Relaxed structures from a DFT study of an O vacancy near the interface of amorphous Al2O3 on amorphous InGaZn4O7

They can include metastable forms and reference structures, such as a clean host or a free molecule. Learned potentials proposed many of the starting structures, and made any amorphous part.

A reaction's end (Al52Ga11HIn11O154Zn44, charge +1), relaxed in HSE06:
273
Lattice="11 0 0 0 11 0 0 0 25.5228" pbc="T T T"
O 2.187 0.373 0.004
Al 3.621 1.418 0.108
Zn 3.604 4.385 0.061
O 5.482 3.758 0.184
O 8.629 7.817 0.201
Zn 0.591 1.39 0.288
Zn 2.294 6.989 0.312
Al 10.804 4.604 0.391
Zn 5.076 8.688 0.412
Ga 6.637 0.525 0.557
In 7.585 5.735 0.586
Zn 10.544 7.889 0.612
O 7.054 9.779 0.677
O 3.179 8.862 0.762
Zn 8.644 2.267 1.436
O 3.025 5.639 1.409
O 5.956 7.319 1.437
O 3.914 1.92 1.755
O 10.448 1.549 1.87
O 6.86 1.366 2.144
O 7.811 3.889 2.115
O 0.883 7.605 2.145
O 10.942 4.498 2.164
In 7.733 8.38 2.172
In 5.743 3.208 2.319
Zn 4.487 6.537 2.396
O 8.565 6.48 2.455
Zn 1.432 5.72 2.603
Zn 2.39 8.913 2.647
Zn 10.737 10.87 2.834
O 9.555 9.312 2.974
O 1.691 10.686 3.027
Ga 3.046 0.966 3.101
Zn 0.352 2.8 3.202
O 4.887 4.891 3.329
In 8.943 4.813 3.644
Zn 10.57 7.736 3.64
O 3.797 7.922 3.642
O 6.978 9.568 3.672
O 4.419 0.009 3.839
Zn 6.326 0.628 3.879
O 2.178 2.443 3.868
O 5.517 2.539 4.404
O 1.995 5.473 4.471
Zn 5.283 8.959 4.455
Ga 8.65 9.998 4.612
O 10.219 3.396 4.723
In 3.462 3.857 4.672
O 10.282 0.147 4.801
Zn 5.772 5.739 4.856
O 0.961 8.38 4.933
O 9.969 6.306 4.986
Zn 2.644 7.312 5.116
O 7.596 5.024 5.302
Zn 0.99 10.318 5.327
O 7.686 0.423 5.367
O 6.378 7.385 5.576
Zn 4.297 0.516 5.721
In 0.405 4.844 5.737
O 8.959 8.622 5.795
Zn 9.435 1.562 5.926
Ga 8.148 6.861 5.919
O 4.665 4.66 6.105
O 2.45 0.255 6.211
In 6.465 3.239 6.199
O 5.069 9.758 6.215
O 1.838 3.608 6.681
In 10.754 7.944 6.661
O 3.292 7.729 6.875
Zn 6.642 10.806 6.915
O 5.407 1.465 7.045
Zn 1.542 1.689 7.016
O 8.205 2.463 7.145
Zn 5.38 8.145 7.247
O 0.587 6.162 7.423
Zn 2.854 9.605 7.427
O 0.78 9.517 7.455
O 10.729 1.486 7.588
O 8.786 6.914 7.734
Zn 4.706 5.123 7.989
O 6.267 4.037 8.214
Zn 2.36 6.788 8.243
O 6.772 9.614 8.428
Zn 9.717 2.865 8.534
Ga 1.991 3.843 8.534
O 5.636 6.752 8.544
Zn 4.252 1.198 8.582
Zn 0.073 10.855 8.644
Zn 7.007 2.352 8.796
Zn 7.325 5.621 8.848
O 2.581 2.133 8.911
O 3.866 10.315 8.942
Zn 10.268 5.716 8.961
O 3.138 5.123 9.135
In 8.345 8.513 9.148
O 8.807 4.468 9.341
O 0.416 4.014 9.422
O 9.538 10.122 9.677
O 5.703 1.398 9.94
O 2.378 7.743 9.858
O 8.584 2.038 10.065
Zn 5.708 10.234 10.069
O 10.48 7.123 10.268
O 1.19 10.963 10.259
O 7.564 7.087 10.42
Zn 5.556 7.277 10.399
In 2.866 9.611 10.691
Ga 8.592 0.366 10.794
In 2.165 1.684 10.977
Ga 8.444 3.669 11.095
Ga 1.117 7.256 11.062
Zn 3.493 5.093 11.221
O 4.779 8.838 11.241
O 7.208 10.358 11.318
Ga 5.423 2.464 11.392
O 6.628 3.879 11.363
Zn 0.436 4.39 11.38
Zn 10.807 9.963 11.39
O 3.724 3.173 11.54
Zn 9.016 6.932 11.72
O 3.48 0.305 11.839
O 9.628 4.914 11.831
O 4.967 6.126 11.934
O 1.733 5.763 12.049
O 1.222 8.805 12.043
O 9.793 0.405 12.168
O 0.749 2.644 12.155
O 9.435 8.627 12.645
Zn 6.487 5.286 12.772
O 8.478 2.627 12.878
Zn 4.74 7.825 12.952
Zn 7.792 9.576 12.969
O 5.636 1.621 13.131
Ga 10.203 1.958 13.105
Al 4.127 0.53 13.427
O 8.027 6.201 13.597
Zn 0.052 8.552 13.677
Zn 9.69 5.244 13.775
O 3.037 7.519 13.884
Al 2.016 6.066 14.013
Ga 7.122 2.42 14.086
Zn 1.579 2.673 14.133
Zn 4.31 3.246 14.053
O 6.39 8.295 14.051
O 2.73 4.423 14.228
O 0.236 6.638 14.209
O 3.205 1.644 14.326
O 6.181 4.052 14.339
O 4.266 9.972 14.341
O 0.207 1.223 14.406
O 10.553 3.7 14.389
O 7.245 10.654 14.555
O 1.271 9.595 14.835
Al 7.621 7.291 14.943
Al 2.889 8.903 14.944
Al 5.863 9.71 15.151
Al 0.402 10.97 15.526
O 7.801 1.895 15.741
O 9.128 7.762 15.799
Al 8.193 0.202 15.902
O 9.744 10.39 15.925
O 4.362 5.691 15.978
O 1.823 6.024 15.982
Al 0.153 6.696 16.03
Al 10.759 3.738 16.103
Al 2.962 4.451 16.114
Al 5.89 4.745 16.052
O 4.588 3.232 16.182
O 6.883 6.327 16.212
O 1.507 3.246 16.252
O 5.32 0.137 16.595
O 10.099 5.375 16.582
O 3.198 8.408 16.601
O 6.55 8.884 16.575
Al 9.74 8.938 16.936
O 0.955 0.5 17.025
O 7.347 4.102 17.033
Al 4.825 1.769 17.125
O 0.332 8.165 17.075
O 9.854 2.814 17.231
Al 3.506 6.519 17.36
Al 1.641 1.967 17.486
Al 7.953 2.472 17.536
Al 8.523 5.335 17.51
O 7.787 0.079 17.662
Al 6.466 7.441 17.722
Al 1.909 8.648 17.819
Al 6.215 10.216 17.817
O 3.07 4.757 17.89
O 3.296 1.499 18.009
O 6.13 2.249 18.276
O 5.044 6.58 18.356
O 7.816 6.601 18.554
O 2.441 7.214 18.638
O 9.404 9.381 18.63
O 1.103 2.91 18.88
O 5.977 8.871 18.888
O 2.111 10.019 18.871
O 8.802 1.879 19.106
Al 10.2 3.038 19.08
O 9.153 4.514 19.065
Al 8.905 0.118 19.242
Al 3.193 0.326 19.332
Al 2.483 4.125 19.369
Al 5.719 3.168 19.722
O 4.854 10.879 19.721
Al 5.224 6.079 20.036
Al 9.899 8.383 19.992
O 3.928 3.224 20.09
O 6.448 4.774 20.058
O 1.243 5.235 20.1
Al 8.196 5.55 20.133
O 0.63 8.356 20.186
O 10.545 0.147 20.321
Al 2.064 6.949 20.338
Al 4.91 8.971 20.308
O 9.427 6.808 20.464
Al 1.079 10.066 20.459
O 7.653 10.886 20.525
O 3.661 5.759 20.721
O 2.225 0.454 20.814
O 10.608 2.979 20.927
O 3.233 8.533 20.945
O 5.837 7.438 20.974
Al 6.048 0.424 21.064
O 5.859 2.173 21.153
Al 0.699 4.268 21.429
O 9.122 8.986 21.495
Al 10.764 1.38 21.679
Al 4.202 2.796 21.88
O 5.448 9.748 21.86
O 2.346 3.723 22.091
O 8.399 5.5 22.101
O 1.873 6.708 22.145
Al 8.413 10.508 22.124
Al 9.029 7.237 22.153
O 0.828 10.059 22.421
O 9.248 1.095 22.542
Al 3.423 5.493 22.544
Al 2.312 0.369 22.594
O 3.998 1.142 22.63
Al 5.738 8.019 22.658
Al 2.886 8.206 22.706
O 6.786 0.431 22.914
O 4.833 4.235 22.882
O 1.057 1.65 22.966
O 10.922 4.765 22.952
O 4.284 7.111 23.136
O 10.41 7.494 23.245
O 7.48 7.557 23.239
O 7.627 3.376 23.428
Al 9.092 4.508 23.363
Al 10.626 9.267 23.543
O 3.222 9.944 23.498
Al 5.03 10.706 23.463
Al 7.92 1.659 23.566
Al 0.846 6.386 23.644
H 7.326 6.692 23.712
Al 1.714 3.309 23.794
O 8.882 9.835 23.768
Al 6.158 4.233 24.129
O 2.39 5.192 24.078
O 1.885 7.966 24.194
O 5.854 9.097 24.16
O 3.123 2.741 24.67
Al 7.693 8.941 24.716
O 5.044 0.497 25.118
O 9.25 4.623 25.117
Al 2.091 9.631 25.053
O 0.586 3.212 25.192
O 0.262 9.573 25.193
O 8.038 1.412 25.275
O 0.4 6.188 25.416
